Relaxed structures from a DFT study of Ir(cod) adsorbed on Si-terminated IrSi(011) (axes b < a < c)

They can include metastable forms and reference structures, such as a clean host or a free molecule. Learned potentials proposed many of the starting structures, and made any amorphous part.

A slab (C8H12Ir49Si48), relaxed in rev-vdW-DF2 with the first 48 atoms held:
117
Lattice="13.176 0 0 -5.5698 11.9409 0 0 0 25" pbc="T T F"
Si 6.923 2.416 6
Si -0.296 2.818 6
Si 2.237 5.401 6
Si 8.194 5.803 6
Si -2.449 8.386 6
Si 3.507 8.788 6
Si 6.04 11.371 6
Si -1.179 11.774 6
Ir 0.398 0.6 6.788
Ir 4.62 2.107 6.788
Ir 8.888 3.585 6.788
Ir -0.066 5.092 6.788
Ir 4.201 6.571 6.788
Ir 8.423 8.078 6.788
Ir -0.485 9.556 6.788
Ir 3.737 11.063 6.788
Ir 6.696 0.194 7.05
Ir 10.963 1.672 7.05
Ir 2.009 3.179 7.05
Ir 6.277 4.657 7.05
Ir -2.677 6.164 7.05
Ir 1.59 7.643 7.05
Ir 5.812 9.15 7.05
Ir -3.096 10.628 7.05
Si 2.703 0.961 7.837
Si 8.66 1.364 7.837
Si 11.193 3.947 7.837
Si 3.973 4.349 7.837
Si 6.506 6.932 7.837
Si -0.713 7.334 7.837
Si 1.82 9.917 7.837
Si 7.777 10.319 7.837
Si 12.434 0.724 8.916
Si 5.215 1.126 8.916
Si 7.747 3.709 8.916
Si 0.528 4.111 8.916
Si 3.061 6.694 8.916
Si 9.018 7.096 8.916
Si -1.625 9.68 8.916
Si 4.331 10.082 8.916
Ir 10.131 0.415 9.704
Ir 1.222 1.894 9.704
Ir 5.444 3.401 9.704
Ir 9.712 4.879 9.704
Ir 0.758 6.386 9.704
Ir 5.025 7.864 9.704
Ir -3.929 9.371 9.704
Ir 0.339 10.849 9.704
Ir 7.521 1.499 9.911
Ir -1.378 2.976 9.915
Ir 2.835 4.483 9.915
Ir 7.112 5.961 9.915
Ir -1.85 7.481 9.924
Ir 2.435 8.952 9.901
Ir 6.635 10.454 9.914
Ir -2.256 11.933 9.908
Si 3.515 2.265 10.741
Si 9.502 2.645 10.739
Si -1.173 5.254 10.733
Si 4.818 5.633 10.731
Si 7.303 8.242 10.744
Si 0.14 8.633 10.692
Si 2.616 11.23 10.738
Si -4.558 11.605 10.722
Si 0.097 2.101 11.877
Si 6.125 2.477 11.876
Si 8.568 5.096 11.883
Si 1.412 5.438 11.893
Si 3.893 8.086 11.852
Si -3.275 8.413 11.866
Si -0.759 11.049 11.892
Si 5.242 11.421 11.875
Ir 1.571 7.762 12.45
Ir -3.084 10.759 12.538
Ir 6.837 0.268 12.605
Ir 10.959 1.811 12.581
Ir 2.153 3.233 12.587
Ir 6.271 4.807 12.585
Ir -2.546 6.201 12.551
Ir 5.94 9.215 12.604
Ir -1.028 8.783 12.732
Ir 4.193 1.306 12.798
Ir 8.359 2.85 12.798
Ir -0.512 4.276 12.779
Ir 3.668 5.839 12.78
Ir 7.975 7.287 12.8
Ir 3.286 10.263 12.776
Ir 7.488 11.802 12.785
Si 9.083 0.605 13.413
Si 1.858 1.013 13.403
Si 4.399 3.596 13.414
Si 10.33 4.011 13.417
Si 5.632 7.002 13.417
Si 8.206 9.569 13.412
Si 0.962 10.048 13.548
Si -0.335 6.518 13.552
Ir 0.547 8.192 14.94
H 2.349 6.236 15.573
H 3.048 8.515 15.897
H -1.882 7.759 16.112
H -1.143 10.034 16.08
C 1.71 6.868 16.204
C 2.14 8.206 16.427
C -0.455 9.305 16.524
H 0.443 5.212 16.604
C -0.9 7.954 16.557
C 0.788 6.112 17.137
H 0.876 10.87 17.063
C 0.559 9.9 17.479
C -0.441 6.934 17.592
C 1.802 9.008 17.675
H -1.272 6.243 17.796
H 2.664 9.643 17.933
H 1.356 5.753 18.017
H -0.232 7.448 18.543
H 1.66 8.324 18.526
H 0.081 10.121 18.453

A slab (C8H12Ir49Si48), relaxed in rev-vdW-DF2 with the first 48 atoms held:
117
Lattice="13.176 0 0 -5.5698 11.9409 0 0 0 25" pbc="T T F"
Si 6.923 2.416 6
Si -0.296 2.818 6
Si 2.237 5.401 6
Si 8.194 5.803 6
Si -2.449 8.386 6
Si 3.507 8.788 6
Si 6.04 11.371 6
Si -1.179 11.774 6
Ir 0.398 0.6 6.788
Ir 4.62 2.107 6.788
Ir 8.888 3.585 6.788
Ir -0.066 5.092 6.788
Ir 4.201 6.571 6.788
Ir 8.423 8.078 6.788
Ir -0.485 9.556 6.788
Ir 3.737 11.063 6.788
Ir 6.696 0.194 7.05
Ir 10.963 1.672 7.05
Ir 2.009 3.179 7.05
Ir 6.277 4.657 7.05
Ir -2.677 6.164 7.05
Ir 1.59 7.643 7.05
Ir 5.812 9.15 7.05
Ir -3.096 10.628 7.05
Si 2.703 0.961 7.837
Si 8.66 1.364 7.837
Si 11.193 3.947 7.837
Si 3.973 4.349 7.837
Si 6.506 6.932 7.837
Si -0.713 7.334 7.837
Si 1.82 9.917 7.837
Si 7.777 10.319 7.837
Si 12.434 0.724 8.916
Si 5.215 1.126 8.916
Si 7.747 3.709 8.916
Si 0.528 4.111 8.916
Si 3.061 6.694 8.916
Si 9.018 7.096 8.916
Si -1.625 9.68 8.916
Si 4.331 10.082 8.916
Ir 10.131 0.415 9.704
Ir 1.222 1.894 9.704
Ir 5.444 3.401 9.704
Ir 9.712 4.879 9.704
Ir 0.758 6.386 9.704
Ir 5.025 7.864 9.704
Ir -3.929 9.371 9.704
Ir 0.339 10.849 9.704
Ir 7.525 1.498 9.912
Ir -1.377 2.976 9.915
Ir 2.86 4.517 9.948
Ir 7.119 5.967 9.913
Ir -1.849 7.474 9.909
Ir 2.418 8.937 9.92
Ir 6.649 10.468 9.927
Ir -2.258 11.932 9.915
Si 3.516 2.275 10.739
Si 9.502 2.651 10.739
Si -1.178 5.259 10.74
Si 4.853 5.643 10.743
Si 7.325 8.246 10.745
Si -4.541 11.607 10.746
Si 0.126 8.621 10.756
Si 2.64 11.21 10.767
Si 3.887 8.122 11.831
Si 0.106 2.142 11.88
Si 6.134 2.496 11.881
Si 8.594 5.122 11.876
Si 1.411 5.493 11.866
Si -3.22 8.486 11.882
Si -0.776 11.103 11.88
Si 5.236 11.451 11.882
Ir 6.863 0.284 12.586
Ir 10.975 1.85 12.586
Ir 2.155 3.269 12.584
Ir 6.274 4.841 12.601
Ir -2.526 6.264 12.582
Ir 5.937 9.232 12.556
Ir -3.08 10.81 12.607
Ir 1.604 7.804 12.691
Ir 4.199 1.346 12.796
Ir 8.368 2.888 12.8
Ir -0.497 4.329 12.804
Ir 3.618 5.868 12.75
Ir 8.017 7.309 12.798
Ir -0.989 8.862 12.826
Ir 7.483 11.836 12.788
Ir 3.307 10.305 12.916
Si 9.1 0.668 13.428
Si 1.854 1.063 13.415
Si 4.403 3.634 13.416
Si 10.346 4.049 13.415
Si -0.3 6.607 13.443
Si 8.2 9.595 13.403
Si 0.965 10.038 13.438
Si 5.788 6.961 13.534
Ir 3.929 8.002 14.482
H 2.078 6.192 15.386
H 5.748 9.808 15.454
H 3.499 10.503 15.588
H 4.345 5.554 15.697
C 2.711 6.911 15.918
C 5.072 9.125 15.98
C 4.063 6.521 16.126
C 3.72 9.543 16.065
H 1.03 8.151 16.279
H 6.708 7.875 16.502
C 1.953 7.865 16.81
C 5.76 8.204 16.96
C 2.748 9.137 17.162
C 4.913 6.969 17.304
H 2.042 9.965 17.328
H 5.575 6.141 17.596
H 1.63 7.338 17.729
H 6.035 8.766 17.872
H 3.296 9.009 18.109
H 4.266 7.167 18.172

A slab (C8H12Ir49Si48), relaxed in rev-vdW-DF2 with the first 48 atoms held:
117
Lattice="13.176 0 0 -5.5698 11.9409 0 0 0 25" pbc="T T F"
Si 6.923 2.416 6
Si -0.296 2.818 6
Si 2.237 5.401 6
Si 8.194 5.803 6
Si -2.449 8.386 6
Si 3.507 8.788 6
Si 6.04 11.371 6
Si -1.179 11.774 6
Ir 0.398 0.6 6.788
Ir 4.62 2.107 6.788
Ir 8.888 3.585 6.788
Ir -0.066 5.092 6.788
Ir 4.201 6.571 6.788
Ir 8.423 8.078 6.788
Ir -0.485 9.556 6.788
Ir 3.737 11.063 6.788
Ir 6.696 0.194 7.05
Ir 10.963 1.672 7.05
Ir 2.009 3.179 7.05
Ir 6.277 4.657 7.05
Ir -2.677 6.164 7.05
Ir 1.59 7.643 7.05
Ir 5.812 9.15 7.05
Ir -3.096 10.628 7.05
Si 2.703 0.961 7.837
Si 8.66 1.364 7.837
Si 11.193 3.947 7.837
Si 3.973 4.349 7.837
Si 6.506 6.932 7.837
Si -0.713 7.334 7.837
Si 1.82 9.917 7.837
Si 7.777 10.319 7.837
Si 12.434 0.724 8.916
Si 5.215 1.126 8.916
Si 7.747 3.709 8.916
Si 0.528 4.111 8.916
Si 3.061 6.694 8.916
Si 9.018 7.096 8.916
Si -1.625 9.68 8.916
Si 4.331 10.082 8.916
Ir 10.131 0.415 9.704
Ir 1.222 1.894 9.704
Ir 5.444 3.401 9.704
Ir 9.712 4.879 9.704
Ir 0.758 6.386 9.704
Ir 5.025 7.864 9.704
Ir -3.929 9.371 9.704
Ir 0.339 10.849 9.704
Ir 7.529 1.511 9.914
Ir -1.373 2.988 9.934
Ir 2.838 4.489 9.914
Ir 7.115 5.965 9.912
Ir -1.849 7.476 9.916
Ir 2.443 8.978 9.943
Ir 6.634 10.446 9.92
Ir -2.265 11.931 9.912
Si 3.514 2.27 10.741
Si -1.178 5.271 10.747
Si 4.824 5.637 10.741
Si 0.136 8.626 10.739
Si 9.511 2.655 10.753
Si 7.311 8.243 10.764
Si 2.628 11.256 10.75
Si -4.574 11.608 10.768
Si 5.283 11.443 11.835
Si 0.122 2.13 11.882
Si 6.143 2.503 11.873
Si 8.616 5.156 11.885
Si 1.46 5.488 11.879
Si 3.954 8.102 11.873
Si -3.226 8.475 11.881
Si -0.772 11.095 11.878
Ir 6.856 0.276 12.594
Ir 10.996 1.81 12.588
Ir 2.174 3.277 12.588
Ir 6.31 4.847 12.586
Ir -2.517 6.261 12.611
Ir 1.619 7.822 12.581
Ir -3.071 10.819 12.592
Ir 5.961 9.261 12.721
Ir 4.217 1.351 12.802
Ir 8.368 2.898 12.801
Ir -0.48 4.328 12.789
Ir 3.699 5.871 12.804
Ir 8.009 7.341 12.832
Ir -0.993 8.853 12.797
Ir 3.347 10.256 12.774
Ir 7.529 11.85 12.913
Si 1.906 1.076 13.424
Si 4.43 3.636 13.414
Si 10.365 4.025 13.409
Si -0.256 6.612 13.414
Si 5.676 7.012 13.443
Si 8.257 9.609 13.447
Si 0.988 10.011 13.409
Si 8.963 0.732 13.549
Ir 5.183 11.541 14.497
H -0.324 1.169 15.402
H 3.172 9.958 15.512
H 5.352 9.035 15.574
H 10.681 2.072 15.665
C 12.133 0.528 15.921
C 3.935 10.566 16.016
C 10.833 1.081 16.105
C 5.233 9.997 16.079
H -5.091 11.051 16.338
H 8.03 0.052 16.564
C 7.187 11.446 16.84
C 3.381 11.57 16.999
C 6.241 10.278 17.181
C 9.941 0.766 17.299
H 6.836 9.368 17.35
H 9.382 1.674 17.571
H 13.113 0 17.764
H 3.076 11.054 17.929
H 5.705 10.474 18.123
H 10.568 0.519 18.169

A slab (C8H12Ir49Si48), relaxed in rev-vdW-DF2 with the first 48 atoms held:
117
Lattice="13.176 0 0 -5.5698 11.9409 0 0 0 25" pbc="T T F"
Si 6.923 2.416 6
Si -0.296 2.818 6
Si 2.237 5.401 6
Si 8.194 5.803 6
Si -2.449 8.386 6
Si 3.507 8.788 6
Si 6.04 11.371 6
Si -1.179 11.774 6
Ir 0.398 0.6 6.788
Ir 4.62 2.107 6.788
Ir 8.888 3.585 6.788
Ir -0.066 5.092 6.788
Ir 4.201 6.571 6.788
Ir 8.423 8.078 6.788
Ir -0.485 9.556 6.788
Ir 3.737 11.063 6.788
Ir 6.696 0.194 7.05
Ir 10.963 1.672 7.05
Ir 2.009 3.179 7.05
Ir 6.277 4.657 7.05
Ir -2.677 6.164 7.05
Ir 1.59 7.643 7.05
Ir 5.812 9.15 7.05
Ir -3.096 10.628 7.05
Si 2.703 0.961 7.837
Si 8.66 1.364 7.837
Si 11.193 3.947 7.837
Si 3.973 4.349 7.837
Si 6.506 6.932 7.837
Si -0.713 7.334 7.837
Si 1.82 9.917 7.837
Si 7.777 10.319 7.837
Si 12.434 0.724 8.916
Si 5.215 1.126 8.916
Si 7.747 3.709 8.916
Si 0.528 4.111 8.916
Si 3.061 6.694 8.916
Si 9.018 7.096 8.916
Si -1.625 9.68 8.916
Si 4.331 10.082 8.916
Ir 10.131 0.415 9.704
Ir 1.222 1.894 9.704
Ir 5.444 3.401 9.704
Ir 9.712 4.879 9.704
Ir 0.758 6.386 9.704
Ir 5.025 7.864 9.704
Ir -3.929 9.371 9.704
Ir 0.339 10.849 9.704
Ir 7.523 1.503 9.915
Ir -1.378 2.969 9.914
Ir 2.838 4.487 9.915
Ir 7.12 5.964 9.926
Ir -1.85 7.478 9.909
Ir 2.422 8.942 9.915
Ir 6.641 10.469 9.902
Ir -2.263 11.927 9.911
Si 3.509 2.266 10.739
Si 9.51 2.639 10.744
Si -1.174 5.253 10.721
Si 4.816 5.635 10.734
Si 7.324 8.254 10.692
Si 0.125 8.621 10.741
Si 2.626 11.225 10.731
Si -4.546 11.596 10.738
Si 0.086 2.115 11.875
Si 6.124 2.458 11.884
Si 8.566 5.065 11.867
Si 1.42 5.454 11.877
Si 3.887 8.057 11.89
Si -3.284 8.461 11.893
Si -0.788 11.075 11.876
Si 5.24 11.423 11.852
Ir 5.929 9.18 12.448
Ir -2.563 6.23 12.537
Ir 6.833 0.253 12.584
Ir 10.968 1.815 12.604
Ir 2.137 3.235 12.581
Ir 6.254 4.792 12.557
Ir 1.577 7.796 12.587
Ir -3.09 10.787 12.604
Ir 7.955 7.259 12.732
Ir 4.176 1.317 12.797
Ir 8.36 2.845 12.801
Ir -0.518 4.311 12.785
Ir 3.649 5.821 12.778
Ir -1.03 8.83 12.799
Ir 3.298 10.27 12.779
Ir 7.469 11.792 12.774
Si 9.092 0.6 13.418
Si 1.835 1.024 13.412
Si 4.395 3.594 13.418
Si 10.332 4.019 13.412
Si -0.31 6.589 13.403
Si 0.957 9.985 13.415
Si 5.602 6.937 13.544
Si 8.256 9.598 13.558
Ir 6.747 8.428 14.944
H 4.17 8.908 15.694
H 5.629 10.799 15.65
H 7.69 6.085 15.984
H 9.072 8.019 16.337
C 5.082 8.827 16.298
C 5.953 9.952 16.267
C 7.217 6.953 16.46
H 5.436 5.828 16.728
C 8.038 8.091 16.687
H 7.632 11.066 16.927
C 5.973 6.628 17.262
C 6.957 10.301 17.342
C 5.021 7.832 17.449
H 3.99 7.458 17.534
C 7.792 9.091 17.808
H 6.258 6.208 18.246
H 8.762 9.449 18.186
H 6.442 10.775 18.201
H 5.238 8.353 18.394
H 7.303 8.585 18.654

A slab (C8H12Ir49Si48), relaxed in rev-vdW-DF2 with the first 48 atoms held:
117
Lattice="13.176 0 0 -5.5698 11.9409 0 0 0 25" pbc="T T F"
Si 6.923 2.416 6
Si -0.296 2.818 6
Si 2.237 5.401 6
Si 8.194 5.803 6
Si -2.449 8.386 6
Si 3.507 8.788 6
Si 6.04 11.371 6
Si -1.179 11.774 6
Ir 0.398 0.6 6.788
Ir 4.62 2.107 6.788
Ir 8.888 3.585 6.788
Ir -0.066 5.092 6.788
Ir 4.201 6.571 6.788
Ir 8.423 8.078 6.788
Ir -0.485 9.556 6.788
Ir 3.737 11.063 6.788
Ir 6.696 0.194 7.05
Ir 10.963 1.672 7.05
Ir 2.009 3.179 7.05
Ir 6.277 4.657 7.05
Ir -2.677 6.164 7.05
Ir 1.59 7.643 7.05
Ir 5.812 9.15 7.05
Ir -3.096 10.628 7.05
Si 2.703 0.961 7.837
Si 8.66 1.364 7.837
Si 11.193 3.947 7.837
Si 3.973 4.349 7.837
Si 6.506 6.932 7.837
Si -0.713 7.334 7.837
Si 1.82 9.917 7.837
Si 7.777 10.319 7.837
Si 12.434 0.724 8.916
Si 5.215 1.126 8.916
Si 7.747 3.709 8.916
Si 0.528 4.111 8.916
Si 3.061 6.694 8.916
Si 9.018 7.096 8.916
Si -1.625 9.68 8.916
Si 4.331 10.082 8.916
Ir 10.131 0.415 9.704
Ir 1.222 1.894 9.704
Ir 5.444 3.401 9.704
Ir 9.712 4.879 9.704
Ir 0.758 6.386 9.704
Ir 5.025 7.864 9.704
Ir -3.929 9.371 9.704
Ir 0.339 10.849 9.704
Ir 7.523 1.507 9.909
Ir -1.381 2.972 9.915
Ir 2.839 4.498 9.9
Ir 7.11 5.956 9.911
Ir -1.849 7.473 9.915
Ir 2.425 8.939 9.914
Ir 6.641 10.458 9.915
Ir -2.253 11.933 9.923
Si 3.521 2.282 10.692
Si 9.498 2.65 10.741
Si -1.177 5.255 10.731
Si 4.826 5.626 10.738
Si 7.312 8.236 10.739
Si 0.137 8.61 10.743
Si 2.629 11.224 10.722
Si -4.557 11.606 10.733
Si 0.085 2.085 11.892
Si 6.089 2.49 11.893
Si 8.586 5.104 11.876
Si 1.437 5.453 11.852
Si 3.889 8.086 11.875
Si -3.248 8.426 11.883
Si -0.806 11.037 11.866
Si 5.224 11.424 11.878
Ir 2.124 3.211 12.445
Ir 6.809 0.26 12.539
Ir 10.95 1.825 12.587
Ir 6.284 4.817 12.604
Ir -2.54 6.223 12.584
Ir 1.595 7.785 12.604
Ir 5.94 9.205 12.581
Ir -3.119 10.762 12.551
Ir 4.149 1.289 12.735
Ir 8.342 2.859 12.798
Ir -0.504 4.299 12.78
Ir 3.667 5.824 12.776
Ir 7.98 7.288 12.798
Ir -1.013 8.815 12.799
Ir 3.285 10.282 12.785
Ir 7.453 11.792 12.778
Si 9.063 0.62 13.403
Si 10.33 4.014 13.414
Si -0.281 6.571 13.417
Si 5.639 6.995 13.413
Si 8.199 9.565 13.417
Si 0.958 9.989 13.412
Si 4.453 3.627 13.548
Si 1.804 0.958 13.551
Ir 2.935 2.476 14.938
H 0.384 3.253 15.538
H 2.126 4.876 15.868
H 3.588 0.109 16.134
H 5.316 1.764 16.11
C 1.224 2.956 16.179
C 2.239 3.927 16.406
C 4.356 2.07 16.541
H 0.281 1.097 16.581
C 3.333 1.081 16.569
C 0.935 1.803 17.117
H 5.179 3.953 17.075
C 4.439 3.249 17.487
C 2.203 1.058 17.593
C 3.094 3.983 17.663
H 1.941 0.011 17.802
H 3.288 5.036 17.914
H 0.352 2.164 17.988
H 2.564 1.478 18.544
H 4.835 2.923 18.469
H 2.53 3.565 18.511
